Relaxed surfaces of CaIn2As2 (P63/mmc)

Miller indices refer to the conventional cell with roughly a = 4.1 Å, c = 17.7 Å. A slab's termination, or an adsorbate's site, needn't be the most stable one. Unless it was free, the lattice is the bulk crystal's, which may come from another functional.

A (10-10) slab (12 As, 6 Ca and 12 In atoms), relaxed in r2SCAN+rVV10:
30
Lattice="4.1551 0 0 0 17.6954 0 0 0 27.0147" pbc="T T F"
In 2.078 11.89 8.134
In 2.078 14.654 8.134
As 0 10.392 8.562
As 0 16.151 8.562
Ca 2.078 0.162 10.099
Ca 2.078 8.686 10.099
In 0 11.853 11.035
In 0 14.69 11.035
As 0 1.822 11.119
As 0 7.026 11.119
In 2.078 3.034 12.25
In 2.078 5.814 12.25
As 2.078 10.722 12.257
As 2.078 15.821 12.257
Ca 0 0 13.507
Ca 0 8.848 13.507
As 2.078 1.875 14.758
As 2.078 6.973 14.758
In 2.078 11.881 14.765
In 2.078 14.662 14.765
As 0 10.67 15.896
As 0 15.873 15.896
In 0 3.005 15.98
In 0 5.843 15.98
Ca 2.078 9.01 16.915
Ca 2.078 17.533 16.915
As 0 1.544 18.453
As 0 7.304 18.453
In 2.078 3.042 18.88
In 2.078 5.806 18.88

A (10-11) slab (24 As, 12 Ca and 24 In atoms), relaxed in r2SCAN+rVV10 with the first 24 atoms held:
60
Lattice="8.3102 0 0 2.0775 18.0576 0 0 0 27.1185" pbc="T T F"
As 2.078 5.221 11.624
As 6.233 5.221 11.624
In 4.155 1.061 12.002
In 8.31 1.061 12.002
In 4.155 3.785 12.556
In 8.31 3.785 12.556
In 2.078 9.97 12.59
In 6.233 9.97 12.59
Ca 4.155 15.906 12.573
Ca 8.31 15.906 12.573
In 2.078 12.694 13.144
In 6.233 12.694 13.144
As 4.155 8.534 13.522
As 8.31 8.534 13.522
As 2.078 17.444 14.11
As 6.233 17.444 14.11
Ca 2.078 6.519 14.336
Ca 6.233 6.519 14.336
As 4.155 13.652 14.562
As 8.31 13.652 14.562
As 4.155 4.504 15.15
As 8.31 4.504 15.15
In 2.078 0.344 15.528
In 6.233 0.344 15.528
As 3.28 14.922 7.345
As 9.172 14.928 7.349
Ca 6.236 16.713 9.261
Ca 2.077 16.846 9.286
In 4.02 13.575 9.501
In 8.44 13.578 9.501
In 4.147 10.769 9.666
In 8.32 10.771 9.664
As 2.078 9.138 9.975
As 6.234 9.166 9.955
As 2.107 0.106 10.619
As 6.205 0.106 10.621
Ca 4.156 7.076 10.927
Ca 8.31 7.076 10.927
As 6.231 14.332 10.942
As 2.077 14.376 11.167
Ca 2.077 15.165 15.993
Ca 6.232 15.212 15.958
In 2.079 3.122 16.12
In 6.231 3.124 16.12
In 4.196 9.07 16.181
In 8.271 9.071 16.181
In 3.518 11.776 16.312
In 8.948 11.778 16.313
As 2.078 7.777 17.142
As 6.234 7.787 17.189
Ca 4.138 5.901 17.743
Ca 8.329 5.901 17.744
As 4.158 16.48 17.661
As 8.307 16.476 17.661
In 2.076 17.696 18.653
In 6.233 17.705 18.65
In 4.161 2.387 18.854
In 8.306 2.381 18.85
As 2.077 3.945 18.87
As 6.235 3.958 18.864

A (10-11) slab (24 As, 12 Ca and 24 In atoms), relaxed in r2SCAN+rVV10 with the first 24 atoms held:
60
Lattice="8.3102 0 0 2.0775 18.0576 0 0 0 27.1185" pbc="T T F"
As 2.078 5.221 11.624
As 6.233 5.221 11.624
In 4.155 1.061 12.002
In 8.31 1.061 12.002
In 4.155 3.785 12.556
In 8.31 3.785 12.556
In 2.078 9.97 12.59
In 6.233 9.97 12.59
Ca 4.155 15.906 12.573
Ca 8.31 15.906 12.573
In 2.078 12.694 13.144
In 6.233 12.694 13.144
As 4.155 8.534 13.522
As 8.31 8.534 13.522
As 2.078 17.444 14.11
As 6.233 17.444 14.11
Ca 2.078 6.519 14.336
Ca 6.233 6.519 14.336
As 4.155 13.652 14.562
As 8.31 13.652 14.562
As 4.155 4.504 15.15
As 8.31 4.504 15.15
In 2.078 0.344 15.528
In 6.233 0.344 15.528
As 3.272 14.918 7.334
As 9.171 14.922 7.345
Ca 6.239 16.719 9.261
Ca 2.078 16.843 9.289
In 4.019 13.575 9.495
In 8.44 13.57 9.502
In 4.143 10.768 9.66
In 8.321 10.764 9.661
As 2.078 9.134 9.972
As 6.231 9.167 9.954
As 2.106 0.11 10.614
As 6.205 0.111 10.615
Ca 4.156 7.076 10.925
Ca 8.309 7.077 10.925
As 6.229 14.33 10.933
As 2.076 14.374 11.161
Ca 2.078 15.175 16.006
Ca 6.232 15.22 15.972
In 2.079 3.118 16.12
In 6.231 3.12 16.118
In 4.195 9.061 16.188
In 8.268 9.062 16.188
In 3.519 11.77 16.307
In 8.946 11.77 16.308
As 2.077 7.77 17.143
As 6.232 7.775 17.19
As 4.158 16.494 17.643
As 8.308 16.489 17.643
Ca 4.137 5.88 17.753
Ca 8.328 5.882 17.754
In 2.076 17.639 18.748
In 6.235 17.661 18.717
In 8.305 2.342 18.807
In 4.159 2.357 18.829
As 2.076 3.927 18.859
As 6.234 3.939 18.853

A (0001) slab (8 As, 4 Ca and 8 In atoms), relaxed in r2SCAN+rVV10:
20
Lattice="4.1551 0 0 0 7.1968 0 0 0 29.9352" pbc="T T F"
In 4.144 2.21 6.851
In 2.067 6.087 8.087
As 4.144 4.627 8.54
As 2.067 1.327 8.714
Ca 4.144 0.138 10.536
Ca 2.067 3.575 10.541
As 2.067 6.032 12.326
As 4.144 2.465 12.374
In 2.067 1.229 13.567
In 4.144 4.866 13.573
In 2.067 1.267 16.351
In 4.144 4.828 16.356
As 2.067 6.063 17.549
As 4.144 2.434 17.598
Ca 2.067 3.737 19.388
Ca 4.144 7.174 19.382
As 4.144 4.925 21.21
As 2.067 1.029 21.384
In 4.144 2.488 21.836
In 2.067 5.808 23.073

A (20-21) slab (24 As, 12 Ca and 24 In atoms), relaxed in r2SCAN+rVV10 with the first 25 atoms held:
60
Lattice="4.1551 0 0 2.0775 35.5733 0 0 0 28.1294" pbc="T T F"
As 4.155 18.923 11.861
As 2.078 9.999 12.16
Ca 2.078 34.845 12.275
As 4.155 24.118 12.39
As 2.078 15.195 12.688
In 4.155 28.94 12.88
Ca 4.155 8.074 13.17
In 2.078 20.016 13.178
In 4.155 31.706 13.161
In 2.078 22.782 13.459
As 2.078 0.954 13.651
As 2.078 27.604 13.95
Ca 4.155 16.877 14.065
As 2.078 6.15 14.18
As 2.078 32.799 14.478
In 2.078 10.971 14.67
In 4.155 2.048 14.968
In 2.078 13.737 14.951
Ca 4.155 25.679 14.96
In 4.155 4.813 15.249
As 2.078 18.559 15.441
As 4.155 9.635 15.74
Ca 4.155 34.481 15.855
As 2.078 23.754 15.97
As 4.155 14.831 16.268
In 2.078 11.631 8.18
As 4.155 10.105 8.461
In 2.078 14.382 8.462
As 4.155 15.82 9.043
Ca 4.155 35.196 8.986
In 2.078 32.421 9.245
Ca 2.078 8.224 9.771
In 2.078 29.596 9.843
As 4.155 1.263 10.005
As 4.155 27.972 10.31
As 4.155 6.477 10.586
Ca 2.078 17.409 10.699
As 4.155 33.111 10.913
In 4.155 11.295 11.084
In 2.078 2.385 11.265
In 4.155 14.138 11.377
Ca 2.078 25.981 11.478
In 2.078 5.162 11.6
In 2.078 28.57 16.494
Ca 2.078 7.917 16.563
In 4.155 19.616 16.754
In 2.078 31.418 16.884
In 4.155 22.46 17.044
As 4.155 0.457 17.356
Ca 2.078 16.347 17.428
As 4.155 27.284 17.54
As 4.155 6.08 17.851
In 2.078 1.868 17.96
As 4.155 32.436 17.984
In 2.078 4.601 18.276
Ca 2.078 25.54 18.389
As 4.155 17.933 19.088
In 2.078 19.369 19.675
As 4.155 23.643 19.663
In 2.078 22.123 19.96

A (20-21) slab (24 As, 12 Ca and 24 In atoms), relaxed in r2SCAN+rVV10 with the first 25 atoms held:
60
Lattice="4.1551 0 0 2.0775 35.5733 0 0 0 28.1294" pbc="T T F"
As 4.155 18.923 11.861
As 2.078 9.999 12.16
Ca 2.078 34.845 12.275
As 4.155 24.118 12.39
As 2.078 15.195 12.688
In 4.155 28.94 12.88
Ca 4.155 8.074 13.17
In 2.078 20.016 13.178
In 4.155 31.706 13.161
In 2.078 22.782 13.459
As 2.078 0.954 13.651
As 2.078 27.604 13.95
Ca 4.155 16.877 14.065
As 2.078 6.15 14.18
As 2.078 32.799 14.478
In 2.078 10.971 14.67
In 4.155 2.048 14.968
In 2.078 13.737 14.951
Ca 4.155 25.679 14.96
In 4.155 4.813 15.249
As 2.078 18.559 15.441
As 4.155 9.635 15.74
Ca 4.155 34.481 15.855
As 2.078 23.754 15.97
As 4.155 14.831 16.268
In 2.078 11.636 8.171
As 4.155 10.111 8.467
In 2.078 14.379 8.45
As 4.155 15.815 9.039
Ca 4.155 35.17 8.983
In 2.078 32.44 9.229
Ca 2.078 8.229 9.767
In 2.078 29.61 9.847
As 4.155 1.265 9.992
As 4.155 27.973 10.313
As 4.155 6.474 10.59
Ca 2.078 17.402 10.691
As 4.155 33.108 10.923
In 4.155 11.299 11.08
In 2.078 2.374 11.256
In 4.155 14.142 11.366
Ca 2.078 25.994 11.469
In 2.078 5.158 11.602
In 2.078 28.604 16.489
Ca 2.078 7.913 16.571
In 4.155 19.62 16.759
In 2.078 31.492 16.882
In 4.155 22.463 17.052
As 4.155 0.455 17.356
Ca 2.078 16.355 17.438
As 4.155 27.311 17.531
As 4.155 6.075 17.849
In 2.078 1.866 17.962
As 4.155 32.451 18.078
In 2.078 4.596 18.278
Ca 2.078 25.555 18.381
As 4.155 17.945 19.091
In 2.078 19.385 19.674
As 4.155 23.655 19.659
In 2.078 22.133 19.959
